Relaxed structures from a DFT study of these cases:
- a 2-atom Co cluster on monolayer MoSe2
- a single Co adatom on monolayer MoSe2
- a 3-atom Co cluster on monolayer MoSe2
- a 4-atom Co cluster on monolayer MoSe2
- a 5-atom Co cluster on monolayer MoSe2
- a 6-atom Co cluster on monolayer MoSe2

They can include metastable forms and reference structures, such as a clean host or a free molecule. Learned potentials proposed many of the starting structures, and made any amorphous part.

A slab (Co4Mo16Se32, net moment 6 μB), relaxed in rev-vdW-DF2:
52
Lattice="13.2148 0 0 6.6074 11.4444 0 0 0 21.7994" pbc="T T F"
Se 4.949 0.924 1.937
Se 6.63 3.835 1.937
Se 8.271 0.947 1.959
Se 11.574 0.941 1.981
Se 1.644 0.957 2.01
Se 3.29 3.823 2.008
Se 9.915 3.821 1.954
Se 13.22 3.804 2.003
Se 4.949 6.681 2.01
Se 8.247 6.686 1.99
Se 11.552 6.682 1.959
Se 14.878 6.677 2.003
Se 6.597 9.543 2.016
Se 9.896 9.542 1.99
Se 13.211 9.53 1.954
Se 16.536 9.534 1.981
Mo 5.016 2.826 3.593
Mo 11.534 2.845 3.641
Mo 8.264 2.866 3.622
Mo 9.911 5.722 3.644
Mo 13.182 5.741 3.639
Mo 11.562 8.584 3.644
Mo 14.866 8.617 3.641
Mo 13.213 11.438 3.622
Mo 3.314 0.01 3.661
Mo 13.208 0.011 3.688
Mo 1.643 2.839 3.677
Mo 3.319 5.741 3.677
Mo 6.605 5.708 3.661
Mo 8.254 8.586 3.673
Mo 18.157 8.584 3.688
Mo 16.523 11.442 3.651
Se 4.986 0.948 5.309
Se 8.253 0.958 5.296
Se 11.54 0.958 5.341
Se 3.431 3.741 5.303
Se 6.627 3.791 5.309
Se 9.89 3.81 5.313
Se 8.265 6.665 5.328
Se 11.537 6.691 5.329
Se 9.923 9.538 5.328
Se 13.209 9.558 5.312
Se 16.503 9.554 5.341
Se 1.666 0.912 5.425
Se 13.134 3.835 5.353
Se 4.998 6.685 5.425
Se 14.809 6.736 5.353
Se 6.603 9.54 5.352
Co 14.922 2.997 6.531
Co 16.428 5.606 6.531
Co 14.127 5.196 7.134
Co 2.493 4.283 8.255

A slab (Co5Mo16Se32, net moment 9 μB), relaxed in r2SCAN+rVV10:
53
Lattice="13.2152 0 0 6.6076 11.4447 0 0 0 21.8" pbc="T T F"
Se 1.656 0.95 1.996
Se 4.957 0.94 1.996
Se 8.259 0.96 2.008
Se 11.568 0.963 1.994
Se 3.289 3.816 1.992
Se 6.639 3.806 2.009
Se 9.907 3.81 2.033
Se 13.201 3.812 2.012
Se 4.934 6.687 1.969
Se 8.295 6.691 1.975
Se 11.561 6.666 2.018
Se 14.858 6.668 2.007
Se 6.616 9.545 1.984
Se 9.919 9.542 1.997
Se 13.215 9.529 2.002
Se 16.509 9.54 1.977
Mo 4.941 2.853 3.629
Mo 6.617 5.777 3.6
Mo 8.266 8.589 3.648
Mo 18.163 8.599 3.625
Mo 16.535 11.438 3.639
Mo 0.001 0.001 3.651
Mo 8.282 2.837 3.684
Mo 11.559 2.843 3.674
Mo 14.855 2.85 3.654
Mo 3.303 5.721 3.654
Mo 9.896 5.726 3.677
Mo 13.213 5.715 3.673
Mo 11.559 8.584 3.662
Mo 14.871 8.581 3.657
Mo 9.907 11.438 3.659
Mo 13.214 11.44 3.655
Se 1.646 0.945 5.317
Se 11.565 0.936 5.32
Se 4.975 0.971 5.324
Se 3.296 3.792 5.321
Se 13.217 3.803 5.324
Se 6.561 3.908 5.288
Se 4.961 6.7 5.292
Se 8.241 6.689 5.311
Se 11.562 6.682 5.322
Se 14.873 6.675 5.322
Se 6.604 9.539 5.295
Se 9.906 9.537 5.318
Se 13.215 9.527 5.313
Se 16.531 9.533 5.303
Se 8.27 0.87 5.359
Se 9.936 3.827 5.394
Co 8.144 2.823 6.535
Co 5.983 1.817 7.408
Co 4.167 3.518 7.526
Co 4.808 5.763 7.496
Co 6.412 4.02 7.663

A slab (Co5Mo16Se32, net moment 9 μB), relaxed in r2SCAN+rVV10:
53
Lattice="13.2152 0 0 6.6076 11.4447 0 0 0 21.8" pbc="T T F"
Se 1.663 0.948 1.982
Se 11.564 0.944 1.971
Se 4.961 0.953 1.996
Se 8.256 0.966 2.023
Se 3.313 3.813 1.976
Se 6.623 3.802 2.019
Se 13.225 3.821 1.969
Se 4.95 6.682 1.959
Se 8.284 6.68 2.017
Se 11.545 6.671 2.028
Se 14.856 6.68 1.988
Se 6.613 9.535 1.974
Se 9.914 9.536 1.999
Se 13.205 9.541 2.003
Se 16.51 9.543 1.987
Se 9.895 3.822 2.053
Mo 11.615 2.836 3.633
Mo 1.657 2.862 3.632
Mo 3.303 5.722 3.632
Mo 6.597 5.744 3.617
Mo 18.17 8.586 3.631
Mo 6.609 11.438 3.632
Mo 3.306 0.001 3.653
Mo 6.594 0.003 3.666
Mo 9.927 0.001 3.651
Mo 8.245 2.847 3.693
Mo 4.937 2.852 3.656
Mo 9.902 5.735 3.688
Mo 13.22 5.703 3.651
Mo 8.251 8.608 3.657
Mo 11.551 8.595 3.667
Mo 14.862 8.586 3.65
Se 11.588 0.935 5.302
Se 1.651 0.956 5.291
Se 4.944 0.956 5.322
Se 3.287 3.821 5.295
Se 13.244 3.801 5.304
Se 4.94 6.687 5.282
Se 14.878 6.671 5.297
Se 13.215 9.536 5.315
Se 16.528 9.528 5.299
Se 6.591 9.553 5.299
Se 9.902 9.55 5.32
Se 8.262 0.889 5.361
Se 10.031 3.736 5.38
Se 6.53 3.875 5.36
Se 8.164 6.718 5.387
Se 11.617 6.701 5.368
Co 8.24 2.886 6.517
Co 9.874 5.699 6.498
Co 7.719 5.096 7.326
Co 9.568 4.155 8.197
Co 7.552 3.1 8.656

A slab (Co5Mo16Se32, net moment 11 μB), relaxed in r2SCAN+rVV10:
53
Lattice="13.2152 0 0 6.6076 11.4447 0 0 0 21.8" pbc="T T F"
Se 8.267 0.95 2.007
Se 1.652 0.954 1.992
Se 4.955 0.958 2.016
Se 11.554 0.954 1.993
Se 3.297 3.807 1.993
Se 6.606 3.776 1.964
Se 9.905 3.817 1.997
Se 13.207 3.819 1.992
Se 4.957 6.677 1.999
Se 8.296 6.699 1.963
Se 11.57 6.678 1.998
Se 14.862 6.687 2.007
Se 6.614 9.544 1.991
Se 9.91 9.54 2.013
Se 13.222 9.537 2.017
Se 16.507 9.539 2.004
Mo 13.209 0.014 3.645
Mo 14.849 2.858 3.647
Mo 6.679 5.682 3.591
Mo 9.916 5.729 3.648
Mo 16.488 5.697 3.639
Mo 18.171 8.624 3.635
Mo 3.294 0.007 3.665
Mo 6.613 0.003 3.668
Mo 9.918 0 3.664
Mo 4.952 2.879 3.665
Mo 8.253 2.858 3.653
Mo 11.559 2.86 3.65
Mo 13.21 5.717 3.656
Mo 8.248 8.576 3.66
Mo 11.565 8.579 3.665
Mo 14.872 8.581 3.681
Se 5.049 6.601 5.233
Se 1.639 0.961 5.312
Se 4.955 0.959 5.317
Se 8.265 0.961 5.321
Se 11.566 0.965 5.315
Se 6.604 3.836 5.331
Se 9.914 3.815 5.306
Se 13.203 3.811 5.31
Se 8.25 6.669 5.327
Se 11.56 6.669 5.317
Se 9.909 9.537 5.314
Se 13.204 9.545 5.326
Se 6.618 9.568 5.343
Se 3.278 3.79 5.351
Se 14.834 6.687 5.372
Se 16.505 9.549 5.364
Co 4.958 8.366 6.647
Co 3.475 5.836 6.667
Co 5.573 5.083 7.395
Co 6.712 7.086 7.526
Co 4.583 6.91 8.434

A slab (Co5Mo16Se32, net moment 9 μB), relaxed in r2SCAN+rVV10:
53
Lattice="13.2152 0 0 6.6076 11.4447 0 0 0 21.8" pbc="T T F"
Se 1.649 0.948 2.008
Se 11.57 0.943 2
Se 4.955 0.972 2.017
Se 8.248 0.969 2.01
Se 3.305 3.799 2
Se 6.601 3.835 2.04
Se 9.91 3.781 1.978
Se 13.221 3.803 1.991
Se 4.961 6.654 2.005
Se 8.248 6.66 2.006
Se 11.584 6.687 1.965
Se 14.873 6.677 1.98
Se 6.601 9.542 1.997
Se 9.925 9.55 1.988
Se 16.506 9.544 1.981
Se 13.212 9.55 2
Mo 11.565 2.852 3.65
Mo 9.959 5.688 3.607
Mo 13.221 5.722 3.632
Mo 16.502 5.699 3.644
Mo 8.27 8.599 3.632
Mo 11.566 8.579 3.649
Mo 14.864 8.584 3.646
Mo 18.154 8.579 3.629
Mo 3.3 0.006 3.662
Mo 6.603 0.006 3.669
Mo 9.908 0.003 3.651
Mo 13.213 0.002 3.671
Mo 1.651 2.857 3.662
Mo 4.936 2.877 3.68
Mo 8.272 2.874 3.674
Mo 6.594 5.735 3.684
Se 1.646 0.956 5.327
Se 4.95 0.957 5.326
Se 8.265 0.953 5.32
Se 11.556 0.955 5.316
Se 3.285 3.822 5.332
Se 9.933 3.821 5.313
Se 13.212 3.819 5.302
Se 8.386 6.688 5.29
Se 11.579 6.659 5.294
Se 14.856 6.673 5.296
Se 6.594 9.497 5.312
Se 9.903 9.539 5.313
Se 13.217 9.531 5.312
Se 16.511 9.543 5.298
Se 6.609 3.806 5.4
Se 4.867 6.725 5.371
Co 6.629 5.883 6.477
Co 6.746 8.303 7.361
Co 8.624 6.923 7.612
Co 8.953 9.177 7.589
Co 6.763 6.284 8.672

A slab (Co5Mo16Se32, net moment 11 μB), relaxed in r2SCAN+rVV10:
53
Lattice="13.2152 0 0 6.6076 11.4447 0 0 0 21.8" pbc="T T F"
Se 1.662 0.942 2.008
Se 8.263 0.944 1.973
Se 11.574 0.947 2.001
Se 4.941 0.957 1.984
Se 3.299 3.826 1.994
Se 6.594 3.821 1.977
Se 9.908 3.799 1.968
Se 13.225 3.804 1.982
Se 4.948 6.681 1.998
Se 8.239 6.695 1.983
Se 11.559 6.696 2.019
Se 14.874 6.687 1.996
Se 6.618 9.535 2.015
Se 9.923 9.528 2.035
Se 13.213 9.532 2.015
Se 16.52 9.534 2.005
Mo 6.6 0.026 3.632
Mo 4.953 2.864 3.643
Mo 8.245 2.851 3.622
Mo 11.564 2.867 3.639
Mo 6.601 5.723 3.646
Mo 9.866 5.699 3.617
Mo 13.237 5.704 3.638
Mo 3.323 0.007 3.669
Mo 9.91 0.003 3.652
Mo 1.663 2.857 3.652
Mo 16.52 5.729 3.659
Mo 4.959 8.581 3.664
Mo 8.26 8.571 3.68
Mo 11.577 8.603 3.692
Mo 14.868 8.581 3.668
Mo 6.616 11.442 3.669
Se 1.661 0.959 5.321
Se 4.968 0.973 5.318
Se 8.256 0.967 5.297
Se 11.562 0.964 5.311
Se 3.312 3.815 5.314
Se 6.604 3.811 5.295
Se 9.889 3.797 5.293
Se 13.237 3.816 5.32
Se 11.515 6.591 5.311
Se 4.959 6.672 5.319
Se 8.253 6.654 5.318
Se 14.844 6.673 5.346
Se 6.602 9.536 5.329
Se 16.531 9.543 5.317
Se 9.899 9.552 5.378
Se 13.277 9.608 5.351
Co 11.7 8.524 6.655
Co 10.692 4.144 7.52
Co 12.963 4.745 7.526
Co 13.525 7.108 7.486
Co 11.357 6.378 7.704

A slab (Co5Mo16Se32, net moment 11 μB), relaxed in r2SCAN+rVV10:
53
Lattice="13.2152 0 0 6.6076 11.4447 0 0 0 21.8" pbc="T T F"
Se 4.961 0.941 1.998
Se 1.648 0.958 1.999
Se 8.258 0.954 1.992
Se 11.552 0.96 1.988
Se 3.297 3.819 2.004
Se 6.621 3.818 1.998
Se 9.919 3.819 2.002
Se 13.216 3.82 2.003
Se 4.951 6.677 2
Se 8.265 6.679 2
Se 11.565 6.676 2.011
Se 14.862 6.672 2.004
Se 6.611 9.535 1.982
Se 9.912 9.53 2
Se 13.215 9.529 2.003
Se 16.507 9.543 1.989
Mo 4.965 2.856 3.645
Mo 18.166 8.604 3.637
Mo 9.907 11.439 3.649
Mo 19.803 11.438 3.637
Mo 9.906 0.003 3.651
Mo 8.273 2.853 3.656
Mo 11.566 2.859 3.658
Mo 14.86 2.861 3.66
Mo 6.611 5.73 3.65
Mo 9.912 5.722 3.665
Mo 13.215 5.722 3.669
Mo 16.515 5.728 3.661
Mo 8.256 8.586 3.658
Mo 11.564 8.583 3.666
Mo 14.871 8.581 3.659
Mo 13.23 11.438 3.657
Se 1.635 0.948 5.303
Se 11.558 0.949 5.311
Se 4.968 0.951 5.314
Se 8.264 0.952 5.323
Se 3.312 3.81 5.33
Se 6.617 3.804 5.314
Se 9.919 3.812 5.321
Se 13.213 3.812 5.329
Se 4.952 6.694 5.304
Se 8.257 6.678 5.319
Se 11.561 6.677 5.325
Se 14.867 6.678 5.329
Se 6.599 9.543 5.308
Se 9.908 9.54 5.319
Se 13.222 9.533 5.321
Se 16.519 9.544 5.311
Co 2.474 1.555 7.462
Co 4.84 5.658 7.461
Co 4.794 1.54 7.599
Co 6.014 3.657 7.596
Co 3.696 3.584 7.737

A slab (Co5Mo16Se32, net moment 9 μB), relaxed in r2SCAN+rVV10:
53
Lattice="13.2152 0 0 6.6076 11.4447 0 0 0 21.8" pbc="T T F"
Se 1.663 0.949 1.978
Se 11.563 0.946 1.971
Se 4.961 0.954 1.995
Se 8.255 0.965 2.018
Se 3.315 3.812 1.976
Se 6.623 3.804 2.019
Se 13.224 3.821 1.969
Se 4.952 6.679 1.96
Se 8.286 6.681 2.015
Se 11.543 6.669 2.028
Se 14.854 6.679 1.987
Se 6.615 9.533 1.972
Se 9.914 9.536 1.999
Se 13.203 9.54 2.003
Se 16.508 9.543 1.984
Se 9.893 3.822 2.052
Mo 9.925 0.001 3.649
Mo 11.614 2.838 3.635
Mo 1.658 2.863 3.63
Mo 3.303 5.723 3.629
Mo 6.602 5.744 3.62
Mo 14.863 8.586 3.649
Mo 18.17 8.585 3.628
Mo 6.61 11.44 3.63
Mo 3.308 0.003 3.652
Mo 6.595 0.004 3.665
Mo 8.243 2.845 3.69
Mo 4.942 2.852 3.658
Mo 9.9 5.735 3.69
Mo 13.22 5.703 3.652
Mo 8.254 8.606 3.657
Mo 11.55 8.593 3.667
Se 11.587 0.935 5.301
Se 1.65 0.956 5.29
Se 4.946 0.955 5.324
Se 3.288 3.82 5.295
Se 13.246 3.803 5.308
Se 4.94 6.688 5.281
Se 14.878 6.673 5.297
Se 13.215 9.535 5.315
Se 16.528 9.528 5.297
Se 6.59 9.552 5.298
Se 9.902 9.551 5.323
Se 8.263 0.89 5.361
Se 10.026 3.732 5.386
Se 6.534 3.876 5.364
Se 8.159 6.719 5.395
Se 11.616 6.699 5.37
Co 8.234 2.881 6.513
Co 9.872 5.699 6.49
Co 7.755 5.066 7.382
Co 9.645 4.145 8.194
Co 7.643 3.045 8.678

A slab (Co5Mo16Se32, net moment 7 μB), relaxed in r2SCAN+rVV10:
53
Lattice="13.2152 0 0 6.6076 11.4447 0 0 0 21.8" pbc="T T F"
Se 3.321 3.806 1.939
Se 13.208 3.821 1.937
Se 4.979 6.617 1.853
Se 11.565 6.661 1.936
Se 14.88 6.683 1.931
Se 6.61 9.548 1.873
Se 13.227 9.555 1.937
Se 16.487 9.588 1.859
Se 1.625 0.932 2
Se 4.955 0.952 1.973
Se 8.251 0.97 1.969
Se 11.589 0.961 1.967
Se 6.617 3.8 1.969
Se 9.92 3.824 1.986
Se 8.276 6.7 1.963
Se 9.885 9.524 1.994
Mo 18.158 8.567 3.426
Mo 3.321 0.006 3.616
Mo 9.924 0.013 3.599
Mo 4.951 2.863 3.631
Mo 8.264 2.865 3.636
Mo 11.59 2.871 3.631
Mo 14.857 2.919 3.597
Mo 3.334 5.734 3.573
Mo 6.622 5.731 3.595
Mo 9.927 5.746 3.632
Mo 13.224 5.726 3.597
Mo 11.617 8.543 3.59
Mo 8.141 8.594 3.605
Mo 14.9 8.6 3.576
Mo 6.55 11.344 3.614
Mo 13.216 11.438 3.63
Se 14.901 6.692 5.23
Se 5.006 6.759 5.207
Se 16.624 9.54 5.21
Se 8.271 0.946 5.276
Se 11.56 0.924 5.31
Se 1.626 1.049 5.272
Se 4.96 0.954 5.332
Se 6.606 3.834 5.274
Se 9.923 3.827 5.286
Se 13.225 3.848 5.279
Se 3.31 3.86 5.26
Se 8.226 6.709 5.309
Se 11.598 6.668 5.276
Se 9.983 9.457 5.25
Se 13.261 9.518 5.259
Co 6.109 9.233 5.465
Co 9.695 11.298 6.425
Co 8.191 8.907 6.495
Co 6.795 11.221 6.451
Se 6.248 9.325 7.872
Co 8.25 10.529 8.105

A slab (Co5Mo16Se32, net moment 9 μB), relaxed in PBEsol:
53
Lattice="13.0708 0 0 6.5354 11.3196 0 0 0 21.5617" pbc="T T F"
Se 4.89 0.948 1.948
Se 8.171 0.929 1.933
Se 9.804 3.736 1.918
Se 6.522 3.776 1.941
Se 13.077 3.753 1.949
Se 8.13 6.626 1.921
Se 11.43 6.625 1.939
Se 14.719 6.615 1.947
Se 1.646 0.93 1.967
Se 11.449 0.941 1.966
Se 3.267 3.782 1.958
Se 4.889 6.605 1.957
Se 6.548 9.438 1.972
Se 9.817 9.433 1.979
Se 13.063 9.431 1.958
Se 16.348 9.44 1.952
Mo 9.746 5.636 3.545
Mo 0.01 0.002 3.636
Mo 3.29 0.005 3.635
Mo 6.526 0.02 3.601
Mo 9.802 0.003 3.619
Mo 1.651 2.821 3.619
Mo 4.899 2.832 3.617
Mo 8.157 2.816 3.588
Mo 11.436 2.836 3.623
Mo 6.529 5.662 3.612
Mo 13.084 5.657 3.582
Mo 16.337 5.664 3.63
Mo 4.903 8.489 3.622
Mo 8.18 8.475 3.633
Mo 11.446 8.501 3.622
Mo 14.714 8.497 3.615
Se 11.377 6.503 5.207
Se 1.649 0.944 5.295
Se 11.433 0.949 5.291
Se 4.915 0.952 5.293
Se 8.161 0.952 5.27
Se 3.278 3.772 5.289
Se 6.536 3.771 5.267
Se 9.776 3.782 5.266
Se 13.091 3.784 5.287
Se 4.906 6.602 5.288
Se 8.177 6.581 5.274
Se 14.667 6.625 5.298
Se 6.536 9.426 5.288
Se 16.35 9.439 5.284
Se 13.15 9.49 5.344
Se 9.787 9.443 5.369
Co 11.531 8.339 6.362
Co 13.294 6.918 7.296
Co 10.636 4.28 7.397
Co 12.77 4.712 7.417
Co 11.182 6.42 7.661

A slab (Co5Mo16Se32, net moment 9 μB), relaxed in rev-vdW-DF2:
53
Lattice="13.2148 0 0 6.6074 11.4444 0 0 0 21.7994" pbc="T T F"
Se 9.912 3.777 1.943
Se 1.662 0.942 2
Se 8.264 0.94 1.961
Se 4.942 0.957 1.976
Se 11.576 0.952 2.001
Se 3.301 3.822 1.985
Se 6.593 3.817 1.967
Se 13.221 3.799 1.985
Se 4.946 6.681 1.984
Se 8.224 6.698 1.953
Se 11.558 6.694 1.975
Se 14.879 6.688 1.977
Se 6.618 9.543 2.003
Se 9.92 9.54 2.009
Se 13.217 9.535 1.991
Se 16.526 9.54 1.99
Mo 6.599 0.023 3.636
Mo 8.247 2.847 3.622
Mo 6.6 5.724 3.647
Mo 9.854 5.688 3.585
Mo 13.235 5.722 3.632
Mo 0.01 0.002 3.679
Mo 3.323 0.004 3.676
Mo 9.909 0.004 3.66
Mo 1.669 2.852 3.66
Mo 4.952 2.862 3.653
Mo 11.557 2.869 3.665
Mo 16.518 5.729 3.661
Mo 4.96 8.582 3.665
Mo 8.268 8.573 3.675
Mo 11.57 8.606 3.66
Mo 14.876 8.581 3.667
Se 11.501 6.589 5.241
Se 1.667 0.956 5.348
Se 4.97 0.965 5.339
Se 8.251 0.965 5.319
Se 11.559 0.959 5.342
Se 3.315 3.817 5.334
Se 6.607 3.812 5.313
Se 9.879 3.814 5.318
Se 13.234 3.824 5.34
Se 4.959 6.673 5.335
Se 8.264 6.653 5.32
Se 6.609 9.531 5.342
Se 16.533 9.543 5.337
Se 14.839 6.687 5.361
Se 9.896 9.543 5.418
Se 13.285 9.593 5.378
Co 11.673 8.429 6.465
Co 12.851 4.794 7.48
Co 13.321 7.097 7.493
Co 10.672 4.214 7.557
Co 11.196 6.36 7.638

A slab (Co5Mo16Se32, net moment 7 μB), relaxed in PBEsol:
53
Lattice="13.0708 0 0 6.5354 11.3196 0 0 0 21.5617" pbc="T T F"
Se 1.644 0.936 1.935
Se 4.904 0.94 1.95
Se 11.437 0.93 1.92
Se 3.276 3.769 1.925
Se 13.074 3.778 1.923
Se 4.894 6.61 1.903
Se 14.692 6.609 1.938
Se 6.543 9.427 1.927
Se 16.329 9.445 1.941
Se 8.165 0.964 1.983
Se 6.556 3.747 1.974
Se 9.777 3.775 2.011
Se 8.2 6.601 1.973
Se 11.422 6.602 1.97
Se 9.802 9.431 1.952
Se 13.062 9.443 1.954
Mo 6.519 0.007 3.628
Mo 9.825 0.012 3.612
Mo 1.636 2.832 3.589
Mo 4.883 2.817 3.613
Mo 11.48 2.793 3.595
Mo 13.071 5.646 3.609
Mo 3.272 5.662 3.584
Mo 6.513 5.676 3.57
Mo 9.816 5.675 3.641
Mo 4.903 8.487 3.586
Mo 8.165 8.512 3.621
Mo 11.428 8.5 3.622
Mo 14.699 8.494 3.607
Mo 6.535 11.313 3.592
Mo 9.806 11.318 3.616
Mo 8.151 2.814 3.669
Se 1.629 0.947 5.256
Se 4.887 0.947 5.292
Se 11.465 0.924 5.277
Se 9.925 3.708 5.337
Se 3.248 3.78 5.258
Se 13.094 3.761 5.267
Se 6.44 3.851 5.338
Se 4.887 6.612 5.252
Se 11.513 6.644 5.349
Se 14.72 6.598 5.258
Se 6.519 9.447 5.264
Se 9.797 9.44 5.288
Se 13.07 9.431 5.28
Se 16.352 9.424 5.258
Se 8.172 0.851 5.355
Se 8.067 6.645 5.355
Co 9.784 5.648 6.343
Co 8.168 2.845 6.414
Co 7.627 5.073 7.203
Co 9.392 4.056 8
Co 7.483 3.207 8.524

A slab (Co5Mo16Se32, net moment 7 μB), relaxed in rev-vdW-DF2:
53
Lattice="13.2148 0 0 6.6074 11.4444 0 0 0 21.7994" pbc="T T F"
Se 11.565 0.938 1.949
Se 4.947 6.683 1.936
Se 1.661 0.946 1.967
Se 4.958 0.948 1.979
Se 8.254 0.973 2.014
Se 3.31 3.813 1.955
Se 6.626 3.792 2.003
Se 9.888 3.816 2.037
Se 13.222 3.82 1.952
Se 8.288 6.675 2.004
Se 11.551 6.676 2
Se 14.855 6.683 1.971
Se 6.614 9.531 1.959
Se 9.912 9.535 1.984
Se 13.206 9.546 1.988
Se 16.508 9.548 1.974
Mo 4.935 2.847 3.648
Mo 11.61 2.823 3.629
Mo 1.655 2.864 3.63
Mo 3.307 5.725 3.627
Mo 6.584 5.739 3.612
Mo 13.215 5.707 3.65
Mo 4.957 8.581 3.628
Mo 6.606 11.438 3.633
Mo 6.591 0.008 3.67
Mo 9.933 0.013 3.652
Mo 8.24 2.846 3.705
Mo 9.925 5.738 3.678
Mo 8.255 8.607 3.661
Mo 11.553 8.593 3.665
Mo 14.861 8.588 3.65
Mo 9.915 11.442 3.656
Se 11.591 0.937 5.325
Se 1.649 0.956 5.306
Se 4.941 0.959 5.34
Se 3.286 3.819 5.308
Se 13.237 3.801 5.315
Se 4.939 6.686 5.303
Se 14.88 6.67 5.31
Se 9.905 9.545 5.339
Se 13.213 9.537 5.332
Se 16.531 9.53 5.31
Se 6.593 9.551 5.315
Se 8.263 0.869 5.407
Se 10.031 3.751 5.373
Se 6.513 3.886 5.379
Se 8.164 6.715 5.403
Se 11.634 6.713 5.401
Co 9.888 5.697 6.416
Co 8.265 2.89 6.489
Co 7.709 5.136 7.299
Co 9.475 4.114 8.114
Co 7.541 3.237 8.614

A slab (Co6Mo16Se32, net moment 12 μB), relaxed in r2SCAN+rVV10:
54
Lattice="13.2152 0 0 6.6076 11.4447 0 0 0 21.8" pbc="T T F"
Se 1.648 0.952 2.006
Se 4.956 0.952 1.994
Se 8.27 0.956 1.999
Se 11.565 0.954 2.014
Se 3.305 3.815 1.986
Se 6.611 3.812 1.985
Se 9.918 3.812 2.002
Se 13.214 3.808 2.003
Se 4.953 6.68 1.985
Se 8.258 6.676 1.993
Se 11.565 6.674 2.003
Se 14.865 6.675 1.994
Se 6.603 9.545 2.001
Se 9.908 9.536 2.003
Se 13.218 9.542 2.002
Se 16.521 9.545 2.001
Mo 4.955 2.869 3.638
Mo 3.309 5.715 3.639
Mo 6.596 5.717 3.638
Mo 0 -0.001 3.668
Mo 3.302 0.003 3.655
Mo 6.612 0.012 3.651
Mo 9.911 0.001 3.667
Mo 1.657 2.862 3.657
Mo 8.259 2.864 3.654
Mo 11.564 2.861 3.667
Mo 9.905 5.72 3.654
Mo 13.221 5.713 3.654
Mo 4.953 8.581 3.654
Mo 8.247 8.58 3.653
Mo 11.563 8.584 3.663
Mo 14.872 8.581 3.652
Se 1.657 0.956 5.324
Se 4.958 0.956 5.312
Se 8.258 0.962 5.32
Se 11.563 0.954 5.324
Se 3.31 3.817 5.31
Se 6.603 3.818 5.305
Se 9.906 3.818 5.321
Se 13.222 3.812 5.324
Se 4.954 6.671 5.305
Se 8.254 6.676 5.311
Se 11.571 6.67 5.33
Se 14.868 6.672 5.312
Se 6.601 9.531 5.322
Se 9.9 9.532 5.33
Se 13.219 9.55 5.328
Se 16.519 9.531 5.32
Co 9.239 7.196 7.456
Co 13.924 7.264 7.455
Co 11.523 11.286 7.454
Co 12.744 9.285 7.649
Co 11.58 7.211 7.652
Co 10.365 9.253 7.651

A slab (Co6Mo16Se32, net moment 12 μB), relaxed in r2SCAN+rVV10:
54
Lattice="13.2152 0 0 6.6076 11.4447 0 0 0 21.8" pbc="T T F"
Se 4.958 0.943 2
Se 1.657 0.954 1.996
Se 8.254 0.964 1.998
Se 11.567 0.961 1.993
Se 3.306 3.803 1.994
Se 6.612 3.816 1.989
Se 9.915 3.817 2.001
Se 13.217 3.817 2.004
Se 4.958 6.676 1.993
Se 8.265 6.674 2.014
Se 11.563 6.674 2.01
Se 14.85 6.679 1.995
Se 6.625 9.543 2
Se 9.913 9.53 2.015
Se 13.209 9.535 2.007
Se 16.506 9.551 1.981
Mo 9.908 0.014 3.643
Mo 4.974 2.85 3.646
Mo 16.499 5.723 3.632
Mo 14.872 8.584 3.65
Mo 18.157 8.608 3.628
Mo 3.301 0.001 3.664
Mo 6.609 0.001 3.66
Mo 13.218 0.016 3.653
Mo 1.647 2.849 3.656
Mo 8.258 2.869 3.657
Mo 11.563 2.861 3.656
Mo 6.611 5.709 3.656
Mo 9.919 5.71 3.663
Mo 13.211 5.718 3.666
Mo 8.261 8.576 3.669
Mo 11.563 8.576 3.672
Se 1.651 0.954 5.322
Se 4.96 0.951 5.317
Se 8.262 0.96 5.313
Se 11.56 0.96 5.314
Se 3.325 3.81 5.292
Se 6.604 3.815 5.326
Se 9.915 3.805 5.32
Se 13.213 3.807 5.319
Se 4.939 6.682 5.297
Se 8.245 6.66 5.333
Se 11.564 6.669 5.328
Se 14.876 6.671 5.333
Se 9.912 9.538 5.326
Se 13.225 9.536 5.318
Se 6.592 9.551 5.312
Se 16.524 9.551 5.306
Co 3.752 4.79 7.434
Co 7.101 6.913 7.456
Co 5.923 8.933 7.5
Co 15.614 6.675 7.619
Co 16.719 8.859 7.571
Co 4.737 6.924 7.665

A slab (Co6Mo16Se32, net moment 12 μB), relaxed in r2SCAN+rVV10:
54
Lattice="13.2152 0 0 6.6076 11.4447 0 0 0 21.8" pbc="T T F"
Se 1.651 0.951 1.986
Se 4.956 0.961 1.993
Se 8.258 0.952 1.985
Se 11.563 0.954 1.979
Se 3.305 3.819 1.983
Se 6.603 3.821 1.98
Se 9.914 3.827 1.986
Se 13.212 3.829 1.992
Se 4.953 6.672 1.982
Se 8.259 6.676 1.99
Se 11.562 6.7 2.045
Se 14.863 6.672 1.995
Se 6.618 9.532 1.984
Se 9.946 9.511 2.044
Se 13.186 9.511 2.041
Se 16.514 9.533 1.981
Mo 3.311 0.009 3.637
Mo 6.6 0.006 3.639
Mo 4.956 2.878 3.65
Mo 8.257 2.877 3.634
Mo 11.562 2.86 3.645
Mo 14.868 2.873 3.639
Mo 3.306 5.722 3.647
Mo 6.604 5.723 3.645
Mo 4.956 8.579 3.635
Mo 16.531 11.439 3.638
Mo 19.81 11.439 3.638
Mo 9.884 5.723 3.658
Mo 13.235 5.726 3.666
Mo 8.249 8.563 3.656
Mo 11.569 8.572 3.734
Mo 14.886 8.567 3.655
Se 1.641 0.967 5.286
Se 4.959 0.977 5.313
Se 8.268 0.973 5.28
Se 11.562 0.954 5.304
Se 3.303 3.821 5.311
Se 6.608 3.822 5.308
Se 9.904 3.804 5.302
Se 13.22 3.802 5.306
Se 4.956 6.678 5.3
Se 8.241 6.668 5.324
Se 14.884 6.671 5.324
Se 6.587 9.532 5.302
Se 16.543 9.535 5.303
Se 11.553 6.573 5.386
Se 9.812 9.579 5.418
Se 13.327 9.579 5.405
Co 11.576 8.599 6.48
Co 2.569 0.746 7.509
Co 7.276 0.681 7.459
Co 4.926 0.743 7.683
Co 10.375 10.186 7.841
Co 12.66 10.152 7.924
